Relaxed point defects in Sn4ZrInGaO13 (C2/m)

Each is one defect in a periodic cell, named by the atoms that it adds and removes. Nearby atoms may have rearranged, and its site needn't be the most stable one. Unless it was free, the lattice is the bulk crystal's, which may come from another functional.

In in place of one O atom (Ga6In7O77Sn24Zr6, charge +5), loosely relaxed in r2SCAN:
120
Lattice="0 9.6237 0 -12.798 4.8119 0.1329 3.6899 4.8119 12.2977" pbc="T T T"
Sn -12.751 14.436 0.206
O -8.809 6.408 0.524
O -8.882 9.624 0.535
O -8.808 12.841 0.525
O -1.879 3.201 0.845
O -1.88 6.425 0.845
O -1.874 9.624 0.9
O -12.283 9.625 1.146
O -12.183 6.489 1.325
O -12.182 12.76 1.325
Ga -8.505 4.813 1.446
Sn -2.986 4.813 1.444
Ga -8.477 8.011 1.351
Ga -8.476 11.238 1.352
Sn -2.999 8.017 1.483
Sn -2.999 11.232 1.483
O -4.187 3.214 2.027
O -6.708 4.812 1.967
O -4.188 6.411 2.027
O -4.217 9.624 2.04
O -6.773 8.035 2.075
O -6.773 11.213 2.075
O -9.699 8.062 2.845
In -11.183 9.625 2.778
O -9.698 11.186 2.845
O -9.781 14.437 2.844
Sn -5.892 6.386 3.102
Sn -5.926 9.624 3.144
Sn -5.891 12.863 3.102
O -2.068 4.813 3.326
In -11.322 6.446 3.251
O -2.106 7.987 3.344
O -2.106 11.262 3.344
In -11.321 12.802 3.25
O 0.329 9.624 3.697
O 0.607 3.447 4.008
O 0.607 6.177 4.008
O -7.642 6.268 4.129
O -7.641 12.98 4.129
O -5.206 4.813 4.231
O -7.841 9.624 4.21
O -5.376 8.016 4.282
O -5.376 11.233 4.282
Zr -1.502 9.624 4.548
Zr -1.637 3.201 4.564
Zr -1.637 6.424 4.565
Sn -8.65 7.848 4.707
Sn -8.649 11.399 4.707
Sn -8.97 14.435 4.835
O -10.118 6.494 5.084
O -10.118 12.753 5.084
In 1.117 4.813 5.632
O -3.357 6.418 5.64
O -3.356 9.625 5.626
O -3.356 12.832 5.64
O -0.909 7.987 5.716
O -0.909 11.262 5.715
O -1.007 4.813 5.899
Sn -4.568 8.035 6.225
Sn -4.567 11.214 6.225
Sn -4.598 14.437 6.222
O -8.172 8.044 6.617
O -8.172 11.206 6.618
O -5.752 6.427 6.741
O -5.774 9.625 6.722
O -5.752 12.822 6.74
O -8.152 14.436 6.662
O 0.983 3.399 7.275
O 0.983 6.227 7.275
O 1.099 9.625 7.291
Sn -0.165 8.037 7.586
Sn -0.165 11.212 7.585
Zr -7.549 9.624 7.902
Zr -7.582 12.833 7.892
Zr -7.583 16.04 7.892
Sn -0.507 4.813 7.98
O -3.757 14.436 8.141
O -1.451 6.539 8.227
O -3.838 8.035 8.166
O -1.371 9.625 8.189
O -3.837 11.214 8.166
O -1.451 12.709 8.227
O -9.433 9.625 8.645
O -9.404 12.796 8.727
O -9.404 16.077 8.726
O -6.896 14.437 9.036
O -6.901 8.022 9.05
In 2.232 9.625 9.149
O -6.901 11.227 9.05
In 2.229 6.391 9.227
In 2.229 12.86 9.227
Sn -3.191 6.447 9.294
Sn -3.12 9.625 9.27
Sn -3.191 12.803 9.294
O 0.675 7.961 9.547
O 0.675 11.289 9.546
O 0.637 4.813 9.699
O -2.251 14.436 10.277
O -2.335 8.028 10.39
O -4.832 9.624 10.419
O -2.336 11.222 10.39
O -4.835 12.845 10.469
O -4.835 16.028 10.469
Sn -6.058 8.032 10.929
Sn -6.058 11.216 10.929
Sn -6.096 14.436 10.913
Ga -0.571 8.019 10.98
Ga -0.571 11.232 10.98
O 3.031 9.624 11.079
Ga -0.594 14.437 11.137
O 3.076 6.352 11.155
O 3.077 12.896 11.155
O -7.218 12.822 11.516
O -7.218 16.049 11.516
O -7.196 9.624 11.573
O -0.26 9.625 11.871
O -0.329 6.441 11.955
O -0.33 12.809 11.956
Sn 3.656 7.996 12.182
Sn 3.656 11.252 12.182

In in place of one O atom (Ga6In7O77Sn24Zr6, charge +2, atomic moments summing to 0.8 μB), loosely relaxed in r2SCAN:
120
Lattice="0 9.6237 0 -12.798 4.8119 0.1329 3.6899 4.8119 12.2977" pbc="T T T"
Sn 0.005 3.209 0.021
Sn 0.005 6.415 0.021
Sn -0.08 9.624 0.03
Ga -7.206 4.812 0.136
O -8.68 6.353 0.454
O -8.794 9.625 0.522
O -8.677 12.897 0.454
O -1.883 3.197 0.961
O -1.883 6.426 0.96
O -1.924 9.623 0.962
O -12.106 6.391 1.282
O -12.118 9.624 1.25
O -12.104 12.857 1.281
Ga -8.539 7.998 1.416
Ga -8.538 11.252 1.416
Sn -3.043 4.811 1.54
In -9.832 4.812 1.585
Sn -3.08 8.013 1.553
Sn -3.08 11.233 1.553
O -4.303 3.213 2.018
O -6.737 4.811 2.009
O -4.303 6.41 2.019
O -4.316 9.623 2.028
O -6.799 8.008 2.052
O -6.798 11.239 2.051
O -9.822 7.967 2.785
O -9.822 11.28 2.784
Sn -6.003 6.408 3.173
In -11.341 9.624 3.187
Sn -6.012 9.623 3.171
Sn -6.002 12.839 3.173
In -11.524 6.462 3.348
In -11.525 12.785 3.348
O -2.306 4.811 3.436
O -2.283 8.019 3.431
O -2.283 11.228 3.431
O 0.179 3.283 3.666
O 0.177 6.34 3.664
O 0.159 9.624 3.674
O -7.803 6.381 4.16
O -7.782 9.623 4.18
O -7.802 12.865 4.16
O -5.376 4.811 4.309
O -5.365 8.015 4.29
O -5.365 11.231 4.29
Zr -1.614 3.219 4.607
Zr -1.615 6.404 4.606
Zr -1.642 9.624 4.618
Sn -8.975 8.011 4.783
Sn -8.974 11.235 4.783
Sn -8.926 14.434 4.91
O -10.227 6.373 5.044
O -10.22 9.623 5.044
O -10.228 12.873 5.044
O -3.418 6.422 5.71
O -3.419 9.623 5.731
O -3.418 12.825 5.71
O -1.018 4.812 5.817
O -0.964 8.014 5.779
O -0.964 11.233 5.779
Sn -4.618 8.013 6.241
Sn -4.618 11.234 6.241
Sn -4.597 14.435 6.25
O -8.197 7.985 6.656
O -8.197 11.262 6.657
O -8.172 14.435 6.737
O -5.787 6.412 6.794
O -5.796 9.623 6.763
O -5.787 12.835 6.794
O 1.122 6.405 7.357
O 1.14 9.624 7.36
O 1.122 12.842 7.358
Sn -0.142 4.812 7.637
Sn -0.108 8.015 7.612
Sn -0.108 11.232 7.612
Zr -7.646 9.623 7.822
Zr -7.582 12.825 7.94
Zr -7.582 16.046 7.94
O -3.814 8.019 8.183
O -1.313 9.623 8.212
O -3.814 11.229 8.183
O -3.781 14.436 8.17
O -1.329 6.431 8.26
O -1.329 12.816 8.26
O -9.368 9.624 8.831
O -9.355 12.822 8.853
O -9.355 16.05 8.853
O -6.875 8.073 9.052
O -6.875 11.174 9.052
O -6.876 14.435 9.086
Sn -3.063 9.624 9.187
Sn -3.091 6.41 9.264
In 2.219 6.413 9.252
In 2.236 9.624 9.258
Sn -3.091 12.838 9.263
In 2.218 12.835 9.252
O 0.699 8.022 9.637
O 0.699 11.225 9.637
O 0.692 4.812 9.652
O -2.311 8.037 10.403
O -2.311 11.21 10.402
O -4.795 12.838 10.417
O -2.308 14.436 10.397
O -4.795 16.033 10.417
O -4.695 9.624 10.538
Sn -6.037 7.99 10.872
Sn -6.037 11.258 10.872
Sn -6.032 14.436 10.942
Ga -0.539 8.014 11.024
Ga -0.54 11.232 11.024
Ga -0.561 14.435 11.041
O 3.061 6.412 11.202
O 3.049 9.624 11.205
O 3.061 12.836 11.202
O -7.179 12.818 11.552
O -7.179 16.054 11.552
O -7.091 9.624 11.693
O -0.285 9.624 11.945
O -0.296 6.417 11.95
O -0.297 12.83 11.95

In in place of one O atom (Ga6In7O77Sn24Zr6, charge +4, atomic moments summing to 0.7 μB), loosely relaxed in r2SCAN:
120
Lattice="0 9.6237 0 -12.798 4.8119 0.1329 3.6899 4.8119 12.2977" pbc="T T T"
Sn -12.769 14.437 0.193
O -8.808 6.409 0.518
O -8.871 9.623 0.529
O -8.809 12.838 0.52
O -1.893 3.205 0.857
O -1.893 6.421 0.857
O -1.887 9.625 0.906
O -12.276 9.625 1.135
O -12.189 6.481 1.303
O -12.189 12.769 1.302
Ga -8.522 4.812 1.44
Ga -8.483 8.011 1.362
Ga -8.484 11.236 1.363
Sn -3.012 4.813 1.465
Sn -3.018 8.016 1.495
Sn -3.018 11.235 1.495
O -4.222 3.215 2.028
O -6.741 4.812 2.005
O -4.222 6.411 2.028
O -4.232 9.625 2.043
O -6.772 8.034 2.069
O -6.772 11.214 2.069
O -9.728 8.058 2.823
In -11.215 9.624 2.8
O -9.729 11.191 2.824
O -9.792 14.436 2.834
Sn -5.923 6.395 3.129
Sn -5.924 12.853 3.129
In -11.34 6.444 3.237
Sn -5.942 9.624 3.158
In -11.34 12.804 3.236
O -2.105 4.813 3.342
O -2.119 7.982 3.35
O -2.12 11.267 3.349
O 0.304 9.624 3.666
O 0.538 3.414 3.944
O 0.54 6.21 3.945
O -7.685 6.33 4.149
O -7.685 12.918 4.149
O -7.819 9.624 4.2
O -5.244 4.812 4.251
O -5.344 8.016 4.28
O -5.344 11.232 4.28
Zr -1.511 9.625 4.543
Zr -1.582 3.205 4.556
Zr -1.582 6.42 4.556
Sn -8.754 7.903 4.74
Sn -8.755 11.345 4.74
Sn -8.963 14.436 4.823
O -10.155 6.469 5.085
O -10.156 12.779 5.085
In 1.319 4.813 5.615
O -3.345 9.624 5.637
O -3.324 6.407 5.654
O -0.911 8.001 5.724
O -0.91 11.247 5.724
O -3.324 12.841 5.655
O -0.896 4.813 5.861
Sn -4.547 8.027 6.222
Sn -4.547 11.221 6.222
Sn -4.566 14.436 6.221
O -8.141 8.034 6.628
O -8.142 11.214 6.629
O -5.73 6.422 6.745
O -5.75 9.624 6.728
O -5.731 12.826 6.744
O -8.142 14.436 6.656
O 1.003 3.372 7.284
O 1.003 6.254 7.284
O 1.101 9.625 7.298
Sn -0.161 8.034 7.591
Sn -0.16 11.215 7.59
Sn -0.455 4.812 7.918
Zr -7.535 9.624 7.892
Zr -7.566 12.833 7.883
Zr -7.566 16.039 7.883
O -1.435 6.518 8.233
O -3.822 8.031 8.17
O -1.363 9.625 8.203
O -3.822 11.218 8.17
O -1.436 12.73 8.232
O -3.755 14.437 8.153
O -9.419 9.625 8.647
O -9.387 12.8 8.729
O -9.387 16.073 8.728
O -6.888 8.022 9.05
O -6.888 11.226 9.05
O -6.882 14.436 9.035
In 2.241 9.625 9.144
In 2.234 6.394 9.213
In 2.234 12.856 9.213
Sn -3.177 6.441 9.299
Sn -3.115 9.625 9.274
Sn -3.177 12.809 9.299
O 0.681 7.97 9.556
O 0.681 11.281 9.555
O 0.64 4.813 9.682
O -2.27 14.437 10.314
O -2.327 8.027 10.393
O -4.827 9.624 10.422
O -2.327 11.223 10.393
O -4.832 12.842 10.466
O -4.832 16.03 10.466
Sn -6.059 8.03 10.927
Sn -6.059 11.217 10.927
Sn -6.092 14.436 10.914
Ga -0.562 8.022 10.985
Ga -0.562 11.234 10.985
O 3.06 6.358 11.149
O 3.019 9.625 11.081
O 3.06 12.891 11.149
Ga -0.588 14.439 11.118
O -7.224 12.824 11.509
O -7.224 16.048 11.509
O -7.203 9.624 11.564
O -0.268 9.627 11.881
O -0.324 6.439 11.951
O -0.324 12.815 11.952
Sn 3.647 7.998 12.184
Sn 3.646 11.251 12.184

In in place of one Zr atom (Ga6In7O78Sn24Zr5, charge -1), loosely relaxed in r2SCAN:
120
Lattice="0 9.6237 0 -12.798 4.8119 0.1329 3.6899 4.8119 12.2977" pbc="T T T"
Sn 0.001 9.622 0.017
O -8.804 6.411 0.49
O -8.811 9.619 0.495
O -8.803 12.828 0.49
O -1.917 3.213 0.894
O -1.917 6.408 0.894
O -1.912 9.623 0.912
O -12.124 6.424 1.235
O -12.133 9.621 1.233
O -12.124 12.82 1.234
Ga -8.563 4.807 1.412
Ga -8.559 8.013 1.409
Ga -8.559 11.225 1.409
Sn -3.063 4.811 1.537
Sn -3.065 8.017 1.53
Sn -3.064 11.228 1.53
O -4.333 3.214 1.979
O -6.814 4.809 2.045
O -4.333 6.407 1.979
O -6.812 8.017 2.044
O -4.323 9.622 1.995
O -6.812 11.224 2.044
O -9.805 8.009 2.797
O -9.804 11.233 2.797
O -9.799 14.432 2.802
In -11.382 6.406 3.223
Sn -6.005 6.412 3.162
In -11.345 9.621 3.192
Sn -6.003 9.621 3.165
In -11.382 12.836 3.222
Sn -6.005 12.83 3.162
O -2.259 4.811 3.401
O -2.291 7.954 3.374
O -2.291 11.29 3.374
O 0.243 3.223 3.609
O 0.243 6.396 3.61
O 0.239 9.621 3.58
O -7.761 6.413 4.198
O -7.763 9.621 4.194
O -7.761 12.829 4.198
O -5.332 4.809 4.267
O -5.336 8.016 4.268
O -5.335 11.227 4.268
Zr -1.535 3.179 4.558
Zr -1.535 6.442 4.558
In -1.566 9.622 4.568
Sn -8.969 8.016 4.803
Sn -8.969 11.226 4.802
Sn -8.975 14.433 4.801
O -10.214 6.417 5.079
O -10.215 9.621 5.067
O -10.214 12.825 5.079
O -3.371 6.407 5.689
O -3.368 9.622 5.699
O -3.371 12.837 5.688
O -0.955 4.81 5.774
O -0.931 7.958 5.803
O -0.931 11.286 5.803
Sn -4.54 8.02 6.212
Sn -4.541 11.224 6.212
Sn -4.552 14.434 6.218
O -8.161 8.019 6.661
O -8.161 11.224 6.66
O -8.163 14.434 6.66
O -5.746 6.417 6.754
O -5.746 9.622 6.756
O -5.746 12.826 6.754
O 1.125 6.408 7.376
O 1.125 9.623 7.372
O 1.126 12.837 7.376
Sn -0.136 4.811 7.616
Sn -0.13 8.018 7.621
Sn -0.13 11.228 7.621
Zr -7.565 9.622 7.869
Zr -7.571 12.829 7.867
Zr -7.571 16.038 7.867
O -3.782 8.015 8.172
O -3.782 11.23 8.172
O -3.783 14.434 8.173
O -1.325 6.408 8.276
O -1.329 9.622 8.26
O -1.325 12.837 8.277
O -9.339 9.623 8.812
O -9.344 12.829 8.809
O -9.344 16.042 8.809
O -6.854 8.016 9.029
O -6.854 11.228 9.029
O -6.854 14.434 9.026
In 2.241 6.412 9.237
In 2.241 9.623 9.231
In 2.241 12.835 9.237
Sn -3.094 6.414 9.271
Sn -3.095 9.622 9.262
Sn -3.094 12.831 9.271
O 0.701 4.811 9.643
O 0.701 8.019 9.64
O 0.701 11.226 9.64
O -2.307 8.02 10.398
O -4.799 9.622 10.417
O -2.307 11.225 10.398
O -4.798 12.83 10.424
O -2.314 14.435 10.408
O -4.798 16.037 10.424
Sn -6.044 8.017 10.9
Sn -6.044 11.225 10.9
Sn -6.045 14.433 10.898
Ga -0.552 8.02 11.025
Ga -0.552 11.226 11.025
Ga -0.554 14.435 11.021
O 3.045 6.41 11.182
O 3.055 9.622 11.17
O 3.046 12.835 11.182
O -7.199 9.621 11.502
O -7.2 12.83 11.495
O -7.2 16.036 11.495
O -0.307 6.414 11.936
O -0.304 9.623 11.934
O -0.307 12.832 11.936
Sn 3.687 8.018 12.295
Sn 3.687 11.226 12.295

In in place of one Sn atom (Ga6In7O78Sn23Zr6, charge -1), relaxed in r2SCAN:
120
Lattice="0 9.6237 0 -12.798 4.8119 0.1329 3.6899 4.8119 12.2977" pbc="T T T"
Sn -0.001 0.001 -0.001
Sn -0.001 3.205 -0.001
Sn -0.001 6.415 -0.001
O -8.82 6.413 0.495
O -8.831 9.619 0.497
O -8.831 12.832 0.497
O -1.901 3.204 0.931
O -1.904 6.416 0.921
O -1.901 9.628 0.931
O -12.142 6.415 1.245
O -12.143 9.621 1.243
O -12.142 12.831 1.243
Ga -8.569 4.81 1.408
Ga -8.569 8.017 1.408
Ga -8.576 11.225 1.404
Sn -3.059 4.812 1.529
Sn -3.059 8.02 1.529
Sn -3.068 11.228 1.535
O -4.312 3.215 1.986
O -6.816 4.81 2.03
O -4.311 6.416 1.992
O -6.816 8.019 2.03
O -4.312 9.616 1.987
O -6.827 11.226 2.011
O -9.814 8.016 2.798
O -9.817 11.226 2.797
O -9.814 14.436 2.797
In -11.373 6.414 3.211
Sn -6.012 6.415 3.158
In -11.364 9.619 3.206
Sn -6.012 9.627 3.155
In -11.363 12.833 3.205
Sn -6.012 12.826 3.155
O -2.241 4.819 3.39
O -2.24 8.011 3.39
O -2.258 11.228 3.403
O 0.228 3.209 3.627
O 0.232 6.414 3.608
O 0.228 9.618 3.625
O -5.332 4.815 4.245
O -7.775 6.414 4.189
O -5.333 8.014 4.245
O -7.776 9.619 4.185
O -5.323 11.227 4.194
O -7.776 12.833 4.185
Zr -1.57 3.21 4.579
Zr -1.54 6.416 4.566
Zr -1.569 9.621 4.579
Sn -8.979 8.018 4.806
Sn -8.973 11.226 4.801
Sn -8.979 14.435 4.806
O -10.231 6.414 5.067
O -10.227 9.625 5.069
O -10.227 12.828 5.069
O -3.362 6.415 5.68
O -3.33 9.539 5.67
O -3.329 12.915 5.673
O -0.911 4.822 5.761
O -0.911 8.009 5.761
O -0.951 11.227 5.777
Sn -4.556 4.814 6.215
Sn -4.555 8.017 6.215
In -4.555 11.227 6.215
O -5.749 6.415 6.749
O -8.199 8.008 6.668
O -8.16 11.226 6.653
O -8.199 14.445 6.668
O -5.781 9.539 6.758
O -5.782 12.915 6.757
O 1.121 6.416 7.362
O 1.116 9.626 7.36
O 1.117 12.829 7.36
Sn -0.131 4.813 7.624
Sn -0.131 8.018 7.624
Sn -0.137 11.228 7.628
Zr -7.541 9.62 7.851
Zr -7.541 12.833 7.851
Zr -7.571 16.039 7.864
O -1.336 6.416 8.24
O -3.777 8.015 8.184
O -1.334 9.62 8.245
O -3.786 11.227 8.235
O -1.334 12.835 8.245
O -3.779 14.44 8.184
O -9.338 9.62 8.803
O -9.339 12.836 8.803
O -9.342 16.04 8.822
O -6.87 8.011 9.04
O -6.852 11.227 9.026
O -6.87 14.442 9.04
In 2.263 6.416 9.218
In 2.253 9.621 9.224
In 2.253 12.835 9.224
Sn -3.099 6.416 9.272
Sn -3.099 9.628 9.275
Sn -3.099 12.828 9.275
O 0.704 4.814 9.632
O 0.704 8.018 9.632
O 0.706 11.228 9.633
O -2.295 8.02 10.4
O -4.799 9.615 10.443
O -2.284 11.228 10.419
O -4.799 12.838 10.443
O -2.294 14.436 10.4
O -4.799 16.039 10.437
Sn -6.052 8.018 10.9
Sn -6.042 11.226 10.894
Sn -6.051 14.434 10.9
Ga -0.542 8.02 11.022
Ga -0.535 11.229 11.026
Ga -0.542 14.438 11.022
O 3.031 6.415 11.184
O 3.032 9.622 11.186
O 3.031 12.832 11.186
O -7.209 9.626 11.498
O -7.209 12.826 11.498
O -7.206 16.038 11.509
O -0.291 6.417 11.935
O -0.279 9.622 11.932
O -0.279 12.835 11.932
